Relaxed structures from a DFT study of a free-standing (100) film of 8 cation layers cut from rock salt (Fm-3m) MgO; 2×2 cell, with 2 HCl taken up on each face per 35 Å² cell

They can include metastable forms, forms that only their symmetry keeps from distorting, and reference structures, such as a clean host or a free molecule. Many lattices were held, and may come from another functional. Learned potentials proposed many of the starting structures, and made any amorphous part.

A film (4 Cl, 4 H, 32 Mg and 32 O atoms), relaxed in r2SCAN+rVV10:
72
Lattice="5.9211 0 0 0 5.9211 0 0 0 34" pbc="T T F"
Cl 1.926 4.784 6.979
Cl 4.49 0.896 7.136
H 2.996 5.647 7.062
H 5.806 0.079 8.545
Mg 4.393 1.532 9.54
O 0.071 5.889 9.516
Mg 1.577 4.391 9.572
Mg 1.566 1.521 9.692
O 0.033 2.955 9.658
O 2.986 2.956 9.713
Mg 4.414 4.384 9.689
O 2.989 5.912 9.742
Mg 0.027 2.953 11.736
O 1.488 1.463 11.763
O 4.487 1.464 11.755
Mg 2.989 2.953 11.771
O 1.487 4.447 11.757
O 4.488 4.445 11.762
Mg 0.024 5.917 11.82
Mg 2.99 5.915 11.756
Mg 1.505 1.475 13.862
Mg 4.469 1.476 13.856
O 0.027 2.954 13.861
O 2.987 2.954 13.852
Mg 1.505 4.432 13.855
Mg 4.469 4.431 13.862
O 0.026 5.914 13.875
O 2.987 5.914 13.858
O 1.508 1.474 15.954
O 4.466 1.474 15.953
Mg 0.026 2.953 15.953
Mg 2.987 2.953 15.955
O 1.508 4.433 15.953
O 4.466 4.432 15.954
Mg 0.026 5.914 15.957
Mg 2.987 5.914 15.952
Mg 1.507 1.473 18.05
Mg 4.467 1.473 18.047
O 0.025 2.952 18.048
O 2.988 2.952 18.049
Mg 1.507 4.433 18.045
Mg 4.467 4.433 18.049
O 0.025 5.915 18.048
O 2.988 5.915 18.047
O 1.507 1.473 20.144
Mg 0.024 2.955 20.139
Mg 2.989 2.955 20.147
O 1.506 4.434 20.127
O 4.467 4.434 20.141
Mg 0.024 5.913 20.146
Mg 2.99 5.912 20.139
O 4.467 1.473 20.15
Mg 1.507 1.472 22.245
Mg 4.469 1.473 22.231
O 0.039 2.974 22.238
O 2.976 2.975 22.245
Mg 1.505 4.438 22.182
O 0.037 5.896 22.247
O 2.977 5.895 22.24
Mg 4.469 4.435 22.266
Mg 3.039 0.05 24.313
O 1.511 1.474 24.259
O 4.467 1.477 24.289
Mg 5.902 2.896 24.309
O 4.469 4.431 24.344
Mg 3.033 2.887 24.429
Mg 5.892 0.07 24.462
O 1.535 4.393 24.486
H 1.427 4.578 25.456
H 1.782 1.472 26.939
Cl 0.619 5.902 26.866
Cl 2.643 2.545 27.021

A film (4 Cl, 4 H, 32 Mg and 32 O atoms), relaxed in r2SCAN+rVV10:
72
Lattice="5.9211 0 0 0 5.9211 0 0 0 33.7" pbc="T T F"
Cl 4.06 1.979 6.984
Cl 1.843 4.942 6.985
H 3.114 2.835 8.33
H 2.794 5.795 8.33
Mg 4.567 1.466 9.225
Mg 1.342 4.427 9.226
O 3.01 0.063 9.329
Mg 1.382 1.481 9.345
O 2.899 3.024 9.329
Mg 4.527 4.441 9.346
O 5.915 0.001 9.44
O 5.915 2.961 9.44
O 1.497 1.483 11.444
O 4.415 1.485 11.448
O 1.495 4.446 11.448
O 4.413 4.444 11.444
Mg 2.954 0.003 11.47
Mg 5.916 0.002 11.461
Mg 2.956 2.963 11.47
Mg 5.916 2.963 11.461
O 5.916 0.003 13.546
Mg 4.434 1.483 13.545
O 5.916 2.964 13.546
Mg 1.478 4.444 13.545
O 2.956 0.003 13.557
Mg 1.478 1.483 13.55
O 2.955 2.964 13.557
Mg 4.434 4.444 13.55
Mg 2.956 0.003 15.645
Mg 5.916 0.003 15.644
O 1.474 1.483 15.644
O 4.437 1.483 15.643
Mg 2.956 2.963 15.646
Mg 5.916 2.963 15.644
O 1.474 4.444 15.644
O 4.437 4.443 15.644
O 2.956 0.004 17.738
O 5.915 0.004 17.739
Mg 1.475 1.483 17.74
Mg 4.436 1.483 17.737
O 2.956 2.962 17.739
O 5.915 2.962 17.739
Mg 1.475 4.443 17.735
Mg 4.436 4.443 17.739
Mg 2.957 0.001 19.831
Mg 5.913 0.001 19.837
O 1.475 1.483 19.835
O 4.435 1.483 19.841
Mg 2.957 2.965 19.838
Mg 5.913 2.965 19.831
O 1.475 4.444 19.819
O 4.435 4.443 19.832
Mg 1.473 1.481 21.938
Mg 4.436 1.482 21.923
O 0.005 2.983 21.931
O 2.942 2.983 21.937
Mg 1.472 4.447 21.875
O 0.004 5.905 21.939
O 2.944 5.904 21.932
Mg 4.436 4.444 21.959
Mg 3.005 0.057 24.005
O 1.476 1.482 23.952
O 4.433 1.485 23.981
Mg 5.867 2.905 24.002
O 4.434 4.438 24.036
Mg 2.998 2.894 24.121
Mg 5.857 0.078 24.154
O 1.5 4.4 24.177
H 1.389 4.586 25.148
H 1.742 1.477 26.632
Cl 0.575 5.901 26.558
Cl 2.603 2.549 26.716

A film (4 Cl, 4 H, 32 Mg and 32 O atoms), relaxed in r2SCAN+rVV10:
72
Lattice="5.9211 0 0 0 5.9211 0 0 0 34.2" pbc="T T F"
H 3.433 0.466 6.991
Cl 4.376 1.411 7.107
Cl 2.016 4.972 7.318
H 2.816 5.774 8.838
Mg 1.418 4.377 9.741
O 3.01 0.048 9.808
Mg 4.495 1.533 9.778
O 0.009 0 9.888
Mg 1.434 1.532 9.887
O 2.962 2.969 9.888
O 5.92 2.958 9.872
Mg 4.494 4.393 9.886
O 4.433 1.471 11.948
Mg 2.961 2.963 11.94
O 1.491 4.451 11.947
Mg 0.004 5.92 11.94
O 1.492 1.472 11.956
Mg 0.003 2.962 11.963
O 4.434 4.451 11.956
Mg 2.96 5.919 11.999
Mg 4.443 1.482 14.046
O 0.002 2.961 14.046
Mg 1.481 4.441 14.047
O 0.002 0.001 14.05
O 2.962 0.001 14.06
Mg 1.482 1.482 14.053
O 2.962 2.962 14.05
Mg 4.443 4.441 14.053
Mg 0.002 0.001 16.143
Mg 2.963 0.001 16.146
O 1.482 1.482 16.144
O 4.444 1.482 16.142
Mg 0.002 2.961 16.145
Mg 2.963 2.961 16.143
O 1.482 4.441 16.144
O 4.444 4.441 16.144
O 0.002 0.002 18.237
O 2.964 0.002 18.236
Mg 1.482 1.481 18.239
Mg 4.443 1.481 18.235
O 0.002 2.96 18.237
O 2.964 2.96 18.237
Mg 1.482 4.442 18.234
Mg 4.443 4.442 18.238
Mg 0.001 0 20.333
Mg 2.966 0 20.327
O 1.483 1.481 20.331
O 4.444 1.481 20.337
Mg 0.001 2.963 20.327
Mg 2.965 2.963 20.334
O 1.483 4.442 20.316
O 4.444 4.442 20.329
Mg 1.483 1.48 22.432
Mg 4.446 1.48 22.416
O 0.015 2.981 22.425
O 2.953 2.982 22.431
Mg 1.482 4.445 22.371
O 0.014 5.904 22.433
O 2.954 5.903 22.426
Mg 4.446 4.443 22.451
O 1.488 1.481 24.446
Mg 3.016 0.056 24.497
O 4.444 1.483 24.474
Mg 5.879 2.903 24.494
O 4.447 4.437 24.529
Mg 5.868 0.077 24.647
Mg 3.011 2.893 24.615
O 1.513 4.398 24.669
H 1.402 4.586 25.64
H 1.768 1.475 27.125
Cl 0.596 5.898 27.05
Cl 2.63 2.544 27.209
